Relaxed point defects in SrLaInS3Se (Pnma)

Each is one defect in a periodic cell, named by the atoms that it adds and removes. Nearby atoms may have rearranged, and its site needn't be the most stable one. Unless it was free, the lattice is the bulk crystal's, which may come from another functional.

One interstitial In atom (In13La12S36Se12Sr12, charge +1), loosely relaxed in r2SCAN+rVV10:
85
Lattice="11.5768 0 0 0 12.2832 0 0 0 14.667" pbc="T T T"
In 0.655 9.208 -0.001
Se 1.661 3.069 0.139
Se 1.808 6.788 0.257
Se 1.811 11.633 0.262
S 5.097 3.072 1.349
S 5.1 7.143 1.348
S 5.1 11.281 1.353
La 7.088 1.024 1.488
La 7.09 5.114 1.488
La 7.052 9.215 1.489
In 10.911 3.074 1.677
In 10.8 6.914 1.817
In 10.825 11.524 1.838
Sr 3.179 1.063 2.452
Sr 3.176 5.08 2.451
Sr 3.309 9.213 2.492
S 0.265 9.218 2.665
S 8.607 3.069 2.854
S 8.573 7.169 2.934
S 8.585 11.255 2.928
S 0.143 1.135 3.188
S 0.137 5.025 3.178
S 5.903 1.023 4.26
S 5.902 5.12 4.259
S 5.873 9.212 4.281
S 2.833 3.072 4.612
S 2.809 7.171 4.576
S 2.808 11.257 4.576
Sr 8.849 1.043 5.067
Sr 8.846 5.097 5.065
Sr 8.754 9.213 5.127
In 5.176 3.072 5.67
In 5.147 7.146 5.689
In 5.147 11.279 5.688
La 1.273 1.031 5.904
La 1.27 5.115 5.896
La 1.31 9.212 5.929
S 10.869 7.221 5.954
S 10.872 11.206 5.954
S 10.838 3.073 6.051
Se 7.439 3.074 7.225
Se 7.445 7.168 7.225
Se 7.446 11.264 7.223
Se 4.147 1.025 7.475
Se 4.146 5.117 7.475
Se 4.137 9.213 7.48
S 0.719 5.106 8.649
S 0.723 1.031 8.655
S 0.715 9.214 8.728
La 10.299 3.064 8.835
La 10.256 7.134 8.764
La 10.254 11.292 8.764
In 6.426 1.043 9.048
In 6.425 5.098 9.046
In 6.432 9.213 9.071
Sr 2.729 3.072 9.636
Sr 2.78 7.12 9.592
Sr 2.783 11.304 9.592
S 8.739 1.032 10.144
S 8.741 5.103 10.136
S 8.789 9.212 10.14
S 5.7 7.148 10.44
S 5.702 11.277 10.443
S 5.668 3.071 10.456
S 11.368 6.951 11.455
S 11.363 11.474 11.459
S 11.412 3.067 11.626
S 3.112 9.214 11.684
S 2.981 1.038 11.807
S 2.98 5.1 11.807
In 0.611 9.212 12.02
Sr 8.436 3.072 12.317
Sr 8.433 7.17 12.323
Sr 8.436 11.243 12.334
In 0.708 1.087 13.013
In 0.707 5.049 13.011
La 4.484 3.069 13.218
La 4.488 7.147 13.198
La 4.488 11.277 13.204
S 6.42 9.213 13.334
S 6.502 1.03 13.361
S 6.498 5.112 13.36
Se 9.526 9.169 14.538
Se 9.919 1.006 14.599
Se 9.914 5.111 14.592

One interstitial In atom (In13La12S36Se12Sr12, charge +2, atomic moments summing to 0.6 μB), loosely relaxed in r2SCAN+rVV10:
85
Lattice="11.5768 0 0 0 12.2832 0 0 0 14.667" pbc="T T T"
Se 1.678 3.069 0.164
Se 1.774 6.89 0.221
Se 1.781 11.53 0.219
S 5.106 7.157 1.339
S 5.104 11.267 1.344
S 5.094 3.073 1.353
La 7.084 1.03 1.495
La 7.085 5.11 1.497
La 7.082 9.215 1.483
In 10.907 3.07 1.688
In 10.815 6.884 1.879
In 10.825 11.545 1.894
Sr 3.18 1.047 2.442
Sr 3.178 5.097 2.444
Sr 3.294 9.212 2.486
S 0.229 9.216 2.655
S 8.612 3.07 2.864
S 8.574 7.173 2.931
S 8.58 11.253 2.932
S 0.174 1.143 3.199
S 0.17 5.005 3.192
S 5.9 1.021 4.256
S 5.902 5.123 4.255
S 5.877 9.212 4.267
S 2.842 3.072 4.598
S 2.8 7.176 4.576
S 2.799 11.252 4.576
Sr 8.847 1.043 5.082
Sr 8.846 5.1 5.077
Sr 8.759 9.212 5.134
In 5.18 3.073 5.662
In 5.145 7.151 5.674
In 5.146 11.275 5.672
La 1.29 1.04 5.921
La 1.29 5.107 5.914
S 10.888 7.228 5.968
La 1.335 9.213 5.965
S 10.89 11.197 5.966
S 10.848 3.074 6.057
Se 7.44 3.074 7.22
Se 7.435 7.167 7.228
Se 7.437 11.262 7.227
Se 4.15 1.022 7.471
Se 4.149 5.118 7.472
Se 4.134 9.211 7.484
S 0.728 1.018 8.674
S 0.725 5.121 8.669
La 10.311 3.067 8.832
La 10.24 7.117 8.76
S 0.715 9.211 8.818
La 10.241 11.307 8.76
In 6.423 1.05 9.04
In 6.421 5.09 9.041
In 6.441 9.212 9.055
Sr 2.727 3.07 9.645
Sr 2.823 7.106 9.589
Sr 2.824 11.318 9.587
S 8.738 1.043 10.133
S 8.738 5.093 10.128
S 8.8 9.212 10.129
S 5.711 7.154 10.445
S 5.713 11.271 10.446
S 5.662 3.069 10.461
S 11.324 6.936 11.492
S 11.32 11.485 11.496
S 11.407 3.067 11.642
S 3.059 9.213 11.738
S 2.972 1.033 11.826
S 2.972 5.103 11.827
In 0.564 9.211 11.772
Sr 8.43 3.072 12.312
Sr 8.402 7.158 12.292
Sr 8.402 11.259 12.301
In 0.707 1.101 13.029
In 0.706 5.034 13.027
La 4.491 3.068 13.222
La 4.497 7.143 13.198
La 4.5 11.282 13.202
S 6.431 9.21 13.342
S 6.506 1.034 13.367
S 6.502 5.108 13.368
Se 9.572 9.193 14.403
Se 9.946 0.995 14.618
Se 9.944 5.129 14.615
In 0.589 9.212 14.632

S in place of one Sr atom (In12La12S37Se12Sr11, charge +2), loosely relaxed in r2SCAN+rVV10:
84
Lattice="11.5768 0 0 0 12.2832 0 0 0 14.667" pbc="T T T"
Se 1.627 7.038 0.083
Se 1.614 11.133 0.057
Se 1.785 2.887 0.614
S 5.064 3.164 1.332
S 5.095 7.224 1.314
S 5.088 11.228 1.33
La 7.08 5.137 1.462
La 7.102 9.255 1.452
In 10.874 11.039 1.456
La 6.898 1.036 1.569
In 10.748 3.221 1.576
In 10.952 7.168 1.712
Sr 3.154 5.259 2.314
Sr 3.128 9.34 2.374
S 2.244 1.683 2.518
S 8.631 7.172 2.815
S 8.734 11.354 2.8
S 8.602 3.034 2.856
S 0.373 1.109 3.041
S 0.114 5.1 3.081
S 0.143 9.217 3.06
S 2.812 2.945 4.216
S 5.9 5.097 4.215
S 5.931 9.226 4.244
S 5.956 1.028 4.331
S 2.823 7.184 4.519
S 2.82 11.296 4.579
Sr 8.868 5.118 5.007
Sr 8.879 9.238 4.981
Sr 8.798 1.021 5.141
In 5.157 7.164 5.614
In 5.335 3.056 5.691
In 5.123 11.243 5.66
La 1.244 5.126 5.814
La 1.301 9.23 5.849
La 1.373 0.99 6.001
S 10.912 3.018 6
S 10.86 7.163 5.963
S 10.892 11.326 5.955
Se 7.414 7.1 7.198
Se 7.427 11.244 7.23
Se 7.534 3.096 7.265
Se 4.078 4.93 7.296
Se 4.155 1.045 7.47
Se 4.132 9.161 7.469
S 0.739 5.132 8.64
S 0.706 9.219 8.624
S 0.737 1.003 8.745
La 10.267 7.168 8.747
La 10.352 3.074 8.834
La 10.267 11.249 8.761
In 6.472 5.1 9.019
In 6.394 9.194 9.023
In 6.451 0.999 9.065
Sr 2.735 3.063 9.681
Sr 2.691 7.167 9.657
Sr 2.722 11.24 9.679
S 8.721 9.202 10.096
S 8.788 1.026 10.158
S 8.802 5.107 10.158
S 5.687 3.072 10.43
S 5.633 7.107 10.39
S 5.663 11.259 10.448
S 11.422 7.273 11.487
S 11.395 11.156 11.501
S 11.51 3.073 11.713
S 2.99 9.198 11.837
S 2.933 1.032 11.932
S 2.945 5.071 11.911
Sr 8.487 3.065 12.339
Sr 8.435 7.176 12.264
Sr 8.451 11.236 12.3
In 0.566 5.305 12.813
In 0.58 0.821 12.873
In 0.69 9.21 12.98
La 4.571 3.051 13.225
La 4.506 7.164 13.193
La 4.516 11.254 13.243
S 6.524 5.133 13.327
S 6.502 9.196 13.312
S 6.548 1.017 13.388
Se 9.935 5.104 14.489
Se 9.873 9.111 14.481
Se 10.046 1.009 14.586

S in place of one Sr atom (In12La12S37Se12Sr11, charge -2), loosely relaxed in r2SCAN+rVV10:
84
Lattice="11.5768 0 0 0 12.2832 0 0 0 14.667" pbc="T T T"
Se 1.511 11.009 0.018
Se 1.606 3.087 0.085
Se 1.67 7.082 0.16
S 4.001 0.592 1.157
S 5.117 3.399 1.324
La 7.137 5.203 1.43
S 5.061 7.217 1.363
S 4.945 11.064 1.402
La 7.12 9.194 1.474
La 6.752 1.095 1.614
In 10.935 3.029 1.692
In 10.937 7.152 1.67
In 10.913 11.282 1.679
Sr 3.04 5.074 2.34
Sr 2.925 9.171 2.336
S 8.566 3.082 2.766
S 8.549 11.295 2.757
S 8.63 7.203 2.851
S 0.028 1.008 3.112
S 0.078 5.104 3.11
S 0.041 9.212 3.12
S 5.956 5.156 4.286
S 5.948 9.21 4.274
S 6.01 1.025 4.406
S 2.825 7.156 4.542
S 2.855 11.189 4.545
S 2.858 3.127 4.571
Sr 8.967 1.031 4.932
Sr 8.888 5.111 4.993
Sr 8.88 9.241 5.008
La 1.365 1.017 5.695
In 5.148 3.106 5.662
In 5.168 7.174 5.662
In 5.13 11.244 5.674
La 1.297 5.111 5.874
La 1.298 9.213 5.879
S 10.872 3.08 6.001
S 10.85 7.166 6.028
S 10.871 11.247 5.998
Se 7.46 3.109 7.24
Se 7.476 7.181 7.24
Se 7.464 11.24 7.241
Se 4.143 1.021 7.513
Se 4.144 5.148 7.51
Se 4.142 9.189 7.499
S 0.742 1.022 8.561
S 0.728 5.127 8.67
S 0.724 9.2 8.672
La 10.31 3.062 8.794
La 10.292 7.164 8.827
La 10.3 11.272 8.791
In 6.431 1.031 9.035
In 6.45 9.229 9.042
In 6.446 5.112 9.051
Sr 2.712 3.065 9.66
Sr 2.727 7.16 9.687
Sr 2.705 11.265 9.653
S 8.761 1.027 10.149
S 8.777 5.11 10.167
S 8.777 9.222 10.173
S 5.696 7.175 10.449
S 5.675 3.062 10.468
S 5.669 11.272 10.459
S 11.453 3.054 11.531
S 11.438 11.27 11.51
S 11.478 7.139 11.611
S 2.937 1.026 11.836
S 2.987 9.215 11.84
S 2.999 5.096 11.862
Sr 8.476 7.172 12.346
Sr 8.501 3.066 12.365
Sr 8.497 11.265 12.368
In 0.612 9.218 12.932
In 0.622 1.011 12.989
In 0.677 5.043 13.019
La 4.492 7.171 13.227
La 4.452 11.315 13.243
La 4.498 3.018 13.285
S 6.507 5.142 13.301
S 6.556 1.012 13.378
S 6.481 9.238 13.357
Se 9.944 0.997 14.514
Se 9.904 5.109 14.53
Se 9.828 9.119 14.541

S in place of one Sr atom (In12La12S37Se12Sr11, charge -4), relaxed in r2SCAN+rVV10:
84
Lattice="11.5768 0 0 0 12.2832 0 0 0 14.667" pbc="T T T"
Se 1.495 3.311 0.043
Se 1.497 11.017 0.037
Se 1.673 7.164 0.19
S 3.719 1.022 0.518
S 5.12 3.521 1.45
La 7.169 5.204 1.417
S 5.067 7.165 1.373
La 7.172 9.123 1.412
S 5.126 10.812 1.452
La 6.298 1.025 1.671
In 10.893 3.023 1.673
In 10.94 7.161 1.676
In 10.888 11.294 1.666
Sr 2.998 5.125 2.332
Sr 3 9.209 2.329
S 8.531 3.022 2.711
S 8.531 11.306 2.711
S 8.663 7.166 2.918
S 0.068 1.017 3.093
S 0.057 5.098 3.129
S 0.059 9.223 3.126
S 5.984 5.155 4.35
S 5.984 9.175 4.35
S 6.008 1.025 4.521
S 2.84 3.145 4.582
S 2.817 7.167 4.566
S 2.843 11.185 4.581
Sr 8.979 1.022 4.846
Sr 8.901 5.074 4.987
Sr 8.899 9.255 4.989
La 1.367 1.022 5.695
In 5.119 3.128 5.704
In 5.178 7.165 5.694
In 5.121 11.204 5.703
La 1.283 5.122 5.876
La 1.281 9.21 5.875
S 10.871 3.068 5.999
S 10.842 7.164 6.032
S 10.87 11.262 5.998
Se 7.453 3.109 7.256
Se 7.489 7.171 7.28
Se 7.456 11.23 7.254
Se 4.127 5.147 7.539
Se 4.129 9.181 7.536
Se 4.126 1.024 7.559
S 0.729 1.023 8.549
S 0.711 5.131 8.665
S 0.712 9.197 8.664
La 10.294 3.055 8.8
La 10.279 7.166 8.818
La 10.294 11.273 8.797
In 6.418 1.022 9.082
In 6.453 5.1 9.078
In 6.453 9.234 9.078
Sr 2.688 3.075 9.7
Sr 2.699 7.165 9.729
Sr 2.686 11.255 9.697
S 8.769 1.022 10.156
S 8.792 5.111 10.181
S 8.791 9.219 10.182
S 5.675 7.166 10.444
S 5.657 3.061 10.47
S 5.654 11.269 10.473
S 11.433 3.072 11.495
S 11.432 11.26 11.494
S 11.456 7.167 11.581
S 2.93 1.021 11.778
S 2.989 5.115 11.873
S 2.993 9.215 11.87
Sr 8.491 3.068 12.396
Sr 8.451 7.165 12.352
Sr 8.486 11.264 12.395
In 0.685 1.022 12.973
In 0.625 5.104 12.965
In 0.627 9.228 12.961
S 6.49 5.134 13.298
La 4.498 7.165 13.253
S 6.489 9.194 13.296
S 6.633 1.025 13.413
La 4.446 2.979 13.38
La 4.447 11.35 13.382
Se 10.048 1.026 14.447
Se 9.843 5.214 14.505
Se 9.85 9.136 14.505

S in place of one Sr atom (In12La12S37Se12Sr11, charge +1, atomic moments summing to 0.6 μB), relaxed in r2SCAN+rVV10:
84
Lattice="11.5768 0 0 0 12.2832 0 0 0 14.667" pbc="T T T"
Se 1.629 7.052 0.09
Se 1.609 11.108 0.059
Se 1.679 2.894 0.213
S 5.021 3.15 1.34
S 5.07 7.203 1.338
S 5.085 11.211 1.332
In 10.771 3.198 1.538
La 7.05 5.125 1.472
La 7.091 9.24 1.456
In 10.876 11.057 1.466
La 6.886 1.029 1.569
In 10.952 7.162 1.708
Sr 3.095 5.176 2.308
Sr 3.115 9.329 2.372
S 2.29 1.907 2.489
S 8.6 3.036 2.836
S 8.63 7.159 2.813
S 8.723 11.341 2.805
S 0.436 1.228 2.966
S 0.131 5.082 3.052
S 0.134 9.217 3.069
S 5.925 5.108 4.24
S 5.967 1.014 4.341
S 5.94 9.215 4.252
S 2.873 3.026 4.466
S 2.829 7.167 4.512
S 2.825 11.261 4.587
Sr 8.876 5.106 5.006
Sr 8.887 9.231 4.984
Sr 8.809 1.021 5.126
In 5.158 7.162 5.63
In 5.289 3.057 5.685
In 5.13 11.236 5.663
La 1.256 5.128 5.836
La 1.387 0.99 5.941
La 1.305 9.216 5.854
S 10.908 3.021 5.998
S 10.854 7.159 5.974
S 10.894 11.317 5.956
Se 7.435 7.114 7.213
Se 7.444 11.232 7.235
Se 7.52 3.083 7.256
Se 4.109 4.994 7.372
Se 4.161 1.02 7.492
Se 4.143 9.153 7.481
S 0.732 5.118 8.649
S 0.71 9.21 8.635
S 0.744 1.009 8.698
La 10.339 3.063 8.824
La 10.274 7.158 8.765
La 10.288 11.252 8.775
In 6.457 5.099 9.023
In 6.418 9.187 9.032
In 6.447 0.999 9.067
Sr 2.74 3.056 9.669
Sr 2.705 7.158 9.653
Sr 2.727 11.238 9.669
S 8.747 9.203 10.119
S 8.783 1.02 10.157
S 8.791 5.099 10.154
S 5.689 3.067 10.441
S 5.655 7.116 10.415
S 5.677 11.247 10.454
S 11.427 7.242 11.515
S 11.414 11.219 11.526
S 11.488 3.072 11.677
S 2.993 9.192 11.833
S 2.962 1.005 11.876
S 2.954 5.09 11.873
Sr 8.472 3.061 12.336
Sr 8.436 7.161 12.282
Sr 8.463 11.242 12.32
In 0.631 0.898 12.949
In 0.597 5.253 12.867
In 0.672 9.225 12.957
La 4.52 3.049 13.229
La 4.502 7.159 13.208
La 4.511 11.251 13.241
S 6.503 5.117 13.334
S 6.501 9.192 13.319
S 6.521 1.022 13.387
Se 9.901 5.115 14.484
Se 9.866 9.11 14.489
Se 9.975 0.974 14.579

S in place of one Sr atom (In12La12S37Se12Sr11, charge -1, atomic moments summing to 0.7 μB), loosely relaxed in r2SCAN+rVV10:
84
Lattice="11.5768 0 0 0 12.2832 0 0 0 14.667" pbc="T T T"
Se 1.635 3.063 0.091
Se 1.668 7.143 0.132
Se 1.584 11.114 0.07
S 3.646 0.55 0.957
S 5.132 3.263 1.362
La 7.114 5.181 1.449
S 5.057 7.209 1.351
S 4.911 11.256 1.436
La 7.095 9.198 1.498
La 6.924 1.128 1.598
In 10.957 3.034 1.703
In 10.954 7.155 1.681
In 10.892 11.294 1.717
Sr 3.072 5.055 2.357
Sr 2.972 9.193 2.37
S 8.599 3.11 2.797
S 8.627 7.21 2.822
S 8.525 11.283 2.795
S 0.008 1.009 3.135
S 0.108 5.109 3.099
S 0.062 9.222 3.113
S 5.919 9.229 4.239
S 6.012 1.035 4.35
S 5.946 5.159 4.269
S 2.822 7.156 4.539
S 2.854 3.121 4.572
S 2.846 11.199 4.557
Sr 8.948 1.035 4.982
Sr 8.88 5.124 5.017
Sr 8.868 9.235 5.03
In 5.152 3.093 5.642
La 1.36 1.021 5.714
In 5.157 7.179 5.66
In 5.135 11.273 5.66
La 1.301 5.108 5.883
La 1.298 9.215 5.892
S 10.872 3.085 5.997
S 10.852 7.167 6.02
S 10.87 11.245 6.006
Se 7.453 3.101 7.238
Se 7.465 7.183 7.225
Se 7.457 11.242 7.234
Se 4.161 1.017 7.495
Se 4.156 5.135 7.507
Se 4.153 9.18 7.489
S 0.743 1.018 8.578
S 0.725 5.118 8.68
S 0.726 9.194 8.688
La 10.306 3.057 8.786
La 10.286 7.158 8.815
La 10.309 11.263 8.798
In 6.44 1.025 9.031
In 6.452 9.21 9.033
In 6.435 5.1 9.058
Sr 2.727 3.058 9.649
Sr 2.721 11.259 9.627
Sr 2.736 7.144 9.67
S 8.767 1.018 10.153
S 8.768 5.106 10.158
S 8.774 9.214 10.173
S 5.678 11.258 10.449
S 5.68 3.047 10.479
S 5.7 7.167 10.462
S 11.438 3.062 11.541
S 11.46 7.114 11.584
S 11.451 11.255 11.559
S 2.937 1.011 11.818
S 2.979 9.199 11.834
S 2.989 5.086 11.87
Sr 8.483 3.063 12.35
Sr 8.486 7.159 12.342
Sr 8.497 11.261 12.363
In 0.628 9.16 12.914
In 0.615 1.036 12.96
In 0.67 5.052 13.004
La 4.5 7.151 13.214
La 4.473 11.283 13.186
La 4.482 2.996 13.284
S 6.502 5.119 13.331
S 6.534 0.998 13.416
S 6.501 9.222 13.389
Se 9.93 1.019 14.539
Se 9.92 5.131 14.543
Se 9.908 9.212 14.546

S in place of one Sr atom (In12La12S37Se12Sr11, charge -3, atomic moments summing to 0.7 μB), relaxed in r2SCAN+rVV10:
84
Lattice="11.5768 0 0 0 12.2832 0 0 0 14.667" pbc="T T T"
Se 1.504 3.29 0.034
Se 1.55 11.106 0.063
Se 1.662 7.181 0.178
S 3.814 1.104 0.839
S 5.052 3.408 1.382
La 7.128 5.161 1.432
S 5.062 7.147 1.36
La 7.155 9.128 1.419
S 5.104 10.858 1.385
La 6.503 0.995 1.667
In 10.892 3.027 1.678
In 10.928 7.16 1.677
In 10.903 11.298 1.683
Sr 2.987 5.113 2.336
Sr 3.009 9.216 2.336
S 8.527 3.025 2.738
S 8.539 11.279 2.741
S 8.636 7.147 2.884
S 0.046 1.023 3.103
S 0.054 5.098 3.118
S 0.062 9.22 3.114
S 5.966 5.133 4.31
S 5.97 9.177 4.317
S 6.002 1.019 4.484
S 2.831 3.142 4.575
S 2.811 7.166 4.554
S 2.834 11.183 4.574
Sr 8.968 1.017 4.893
Sr 8.891 5.079 4.992
Sr 8.892 9.234 4.993
La 1.363 1.019 5.699
In 5.113 3.11 5.691
In 5.168 7.158 5.669
In 5.116 11.208 5.687
La 1.282 5.123 5.878
La 1.279 9.206 5.879
S 10.87 3.072 5.998
S 10.84 7.161 6.031
S 10.868 11.253 5.998
Se 7.446 3.103 7.245
Se 7.446 11.229 7.25
Se 7.473 7.162 7.259
Se 4.13 1.023 7.547
Se 4.132 5.146 7.523
Se 4.134 9.185 7.525
S 0.732 1.024 8.56
S 0.714 5.127 8.669
S 0.717 9.203 8.674
La 10.292 3.056 8.793
La 10.283 7.166 8.819
La 10.298 11.273 8.793
In 6.423 1.022 9.063
In 6.45 5.105 9.064
In 6.448 9.231 9.07
Sr 2.692 3.068 9.688
Sr 2.704 7.168 9.718
Sr 2.696 11.267 9.693
S 8.768 1.021 10.152
S 8.786 5.113 10.177
S 8.789 9.219 10.174
S 5.676 7.165 10.447
S 5.655 3.062 10.466
S 5.657 11.273 10.475
S 11.431 3.07 11.505
S 11.437 11.265 11.515
S 11.462 7.18 11.592
S 2.938 1.024 11.836
S 2.989 5.112 11.868
S 3.001 9.232 11.876
Sr 8.46 7.167 12.348
Sr 8.491 3.068 12.38
Sr 8.489 11.263 12.379
In 0.641 1.032 12.979
In 0.621 5.109 12.964
In 0.651 9.25 12.986
La 4.494 7.168 13.241
La 4.46 3.004 13.311
S 6.482 5.122 13.31
S 6.49 9.203 13.302
La 4.474 11.344 13.345
S 6.589 1.026 13.394
Se 9.996 1.025 14.478
Se 9.833 5.196 14.517
Se 9.874 9.168 14.514

S in place of one La atom (In12La11S37Se12Sr12, charge +1), loosely relaxed in r2SCAN+rVV10:
84
Lattice="11.5768 0 0 0 12.2832 0 0 0 14.667" pbc="T T T"
Se 10.04 1.039 0.077
Se 1.634 7.157 0.115
Se 1.657 3.045 0.196
Se 1.656 11.223 0.164
S 5.096 3.054 1.334
S 5.038 7.175 1.34
S 5.037 11.267 1.32
La 7.09 1.007 1.485
In 10.837 3.316 1.502
La 7.045 5.124 1.492
La 7.034 9.221 1.479
In 10.869 11.059 1.582
In 10.924 7.166 1.683
Sr 3.148 1.073 2.348
Sr 3.045 9.187 2.3
Sr 3.106 5.077 2.384
S 8.635 3.082 2.798
S 8.589 7.162 2.799
S 8.619 11.244 2.835
S 0.115 5.125 3.062
S 0.118 9.183 3.122
S 0.143 0.853 3.177
S 5.878 0.964 4.236
S 5.901 5.12 4.245
S 5.751 9.305 4.241
S 2.827 2.996 4.52
S 2.793 7.124 4.544
S 2.586 11.436 4.63
Sr 8.868 9.147 4.945
S 0.913 0.387 5.043
Sr 8.854 5.114 5.04
Sr 8.788 1.115 5.061
In 5.123 7.157 5.65
In 5.084 3.056 5.654
La 1.255 4.914 5.865
La 1.32 9.104 5.891
In 5.431 11.297 5.856
S 10.949 11.418 5.868
S 10.774 3.064 5.971
S 10.878 7.155 6.001
Se 7.813 11.147 7.128
Se 7.404 3.127 7.202
Se 7.428 7.209 7.194
Se 4.186 9.281 7.432
Se 4.347 0.941 7.502
Se 4.111 5.152 7.478
S 0.775 1.018 8.628
S 0.744 9.222 8.641
La 10.352 3.033 8.741
S 0.725 5.114 8.678
La 10.297 7.157 8.788
La 10.428 11.342 8.886
In 6.43 5.128 8.987
In 6.497 9.172 9.05
In 6.423 1.13 9.124
Sr 2.704 3.041 9.619
Sr 2.763 11.3 9.588
Sr 2.719 7.152 9.653
S 8.744 1.037 10.147
S 8.759 5.108 10.105
S 8.814 9.226 10.153
S 5.679 7.16 10.434
S 5.751 11.236 10.418
S 5.661 3.14 10.491
S 11.435 3.067 11.63
S 11.446 7.181 11.555
S 11.424 11.27 11.664
S 2.973 9.228 11.823
S 2.989 1.022 11.862
S 2.966 5.1 11.85
Sr 8.464 3.105 12.296
Sr 8.447 7.163 12.278
Sr 8.46 11.242 12.311
In 0.644 5.14 12.924
In 0.681 1.038 13.004
In 0.67 9.191 12.971
La 4.505 3.072 13.21
La 4.482 7.166 13.196
La 4.517 11.255 13.17
S 6.556 1.023 13.356
S 6.489 5.134 13.362
S 6.5 9.204 13.353
Se 9.877 5.189 14.481
Se 9.885 9.172 14.529

S in place of one La atom (In12La11S37Se12Sr12, charge +3), relaxed in r2SCAN+rVV10:
84
Lattice="11.5768 0 0 0 12.2832 0 0 0 14.667" pbc="T T T"
Se 10.022 1.012 0.046
Se 1.609 7.132 0.132
Se 1.629 3.032 0.236
Se 1.638 11.224 0.18
S 5.057 3.052 1.326
S 4.999 11.269 1.341
La 7.044 1.003 1.433
In 10.791 3.322 1.447
La 7.014 5.111 1.448
S 5.001 7.151 1.37
La 6.972 9.21 1.451
In 10.852 11.028 1.561
In 10.907 7.166 1.683
Sr 3.086 1.059 2.32
Sr 3.044 5.072 2.35
Sr 3.029 9.182 2.329
S 8.544 7.193 2.734
S 8.611 3.057 2.758
S 8.572 11.2 2.758
S 0.047 5.106 3.103
S 0.111 9.167 3.134
S 0.074 0.819 3.218
S 5.846 0.979 4.208
S 5.732 9.288 4.245
S 5.906 5.071 4.251
S 2.636 2.986 4.508
S 2.781 7.074 4.603
S 2.574 11.467 4.666
Sr 8.772 0.932 4.886
Sr 8.868 5.232 4.858
Sr 8.871 9.146 4.904
S 0.86 0.331 5.051
In 4.923 3.049 5.479
In 5.135 7.148 5.659
La 1.203 4.983 5.838
La 1.333 9.113 5.912
In 5.446 11.293 5.856
S 10.929 11.361 5.878
S 10.869 7.164 6.002
S 10.387 3.031 6.124
Se 8.273 3.112 6.969
Se 7.815 11.1 7.131
Se 7.426 7.171 7.199
Se 4.188 9.323 7.448
Se 4.629 1.102 7.492
Se 4.309 5.04 7.463
S 0.844 1.03 8.549
S 0.798 5.137 8.629
S 0.731 9.22 8.641
La 10.292 7.164 8.795
La 10.435 11.343 8.872
La 10.512 3.042 9.025
In 6.553 9.206 8.983
In 6.424 5.318 9.16
In 6.444 1.003 9.372
Sr 2.793 3.05 9.591
Sr 2.738 11.293 9.614
Sr 2.708 7.187 9.679
S 8.765 5.121 10.14
S 8.832 9.239 10.148
S 8.789 1.031 10.2
S 5.741 3.168 10.457
S 5.638 7.287 10.469
S 5.693 11.176 10.451
S 11.44 7.179 11.545
S 11.435 11.302 11.626
S 11.442 3.074 11.734
S 3 1.038 11.849
S 2.987 5.109 11.838
S 2.956 9.235 11.851
Sr 8.436 7.191 12.289
Sr 8.457 3.112 12.363
Sr 8.48 11.234 12.352
In 0.677 5.188 12.946
In 0.64 9.212 12.936
In 0.709 1.006 13.043
La 4.497 3.082 13.201
La 4.45 7.176 13.232
La 4.479 11.264 13.205
S 6.524 1.022 13.327
S 6.467 5.153 13.342
S 6.466 9.215 13.353
Se 9.873 5.22 14.465
Se 9.904 9.158 14.492

S in place of one La atom (In12La11S37Se12Sr12, charge -1), loosely relaxed in r2SCAN+rVV10:
84
Lattice="11.5768 0 0 0 12.2832 0 0 0 14.667" pbc="T T T"
Se 1.637 3.083 0.086
Se 1.652 7.194 0.125
Se 1.642 11.264 0.099
S 5.041 3.077 1.323
S 5.031 7.191 1.326
S 4.988 11.284 1.344
La 7.031 1.03 1.48
La 7.04 5.138 1.468
La 7.024 9.247 1.476
In 10.899 3.072 1.655
In 10.935 7.204 1.693
In 10.909 11.306 1.658
Sr 3.018 9.21 2.323
Sr 2.98 1.092 2.433
Sr 3.071 5.107 2.364
S 8.561 3.104 2.771
S 8.589 7.19 2.786
S 8.588 11.268 2.814
S 0.043 1.05 3.017
S 0.099 5.136 3.053
S 0.099 9.254 3.127
S 5.931 5.16 4.237
S 5.858 9.259 4.244
S 5.958 1.011 4.253
S 2.849 3.083 4.526
S 2.803 7.158 4.528
S 2.756 11.346 4.603
Sr 9.026 1.107 4.931
Sr 8.863 5.141 5.006
Sr 8.899 9.186 4.954
In 5.108 3.08 5.598
In 5.125 7.169 5.645
In 5.262 11.303 5.721
La 1.256 4.967 5.847
La 1.35 9.178 5.925
S 10.758 3.16 6.015
S 10.875 7.189 5.999
S 11.12 11.466 5.983
S 1.527 12.176 6.312
Se 7.731 11.213 7.086
Se 7.37 3.115 7.206
Se 7.449 7.2 7.2
Se 4.278 0.97 7.479
Se 4.112 5.177 7.479
Se 4.204 9.24 7.456
S 0.714 1.015 8.656
La 10.287 3.07 8.74
S 0.719 5.119 8.674
S 0.725 9.19 8.694
La 10.292 7.148 8.791
La 10.333 11.28 8.845
In 6.418 5.114 8.998
In 6.491 9.186 9.026
In 6.418 1.103 9.062
Sr 2.726 11.277 9.542
Sr 2.693 3.052 9.604
Sr 2.719 7.154 9.644
S 8.734 1.032 10.131
S 8.744 5.116 10.137
S 8.785 9.207 10.171
S 5.681 7.16 10.434
S 5.72 11.248 10.393
S 5.638 3.114 10.468
S 11.447 3.065 11.539
S 11.438 7.167 11.585
S 11.421 11.252 11.589
S 2.951 1.013 11.814
S 2.946 5.122 11.834
S 2.953 9.228 11.81
Sr 8.471 3.076 12.323
Sr 8.477 7.16 12.339
Sr 8.462 11.274 12.336
In 0.621 1.032 12.959
In 0.615 5.103 12.955
In 0.637 9.217 12.982
La 4.455 3.069 13.193
La 4.474 7.178 13.179
La 4.466 11.264 13.177
S 6.458 1.024 13.338
S 6.472 5.126 13.342
S 6.488 9.224 13.346
Se 9.847 1.04 14.455
Se 9.898 5.125 14.518
Se 9.901 9.23 14.555
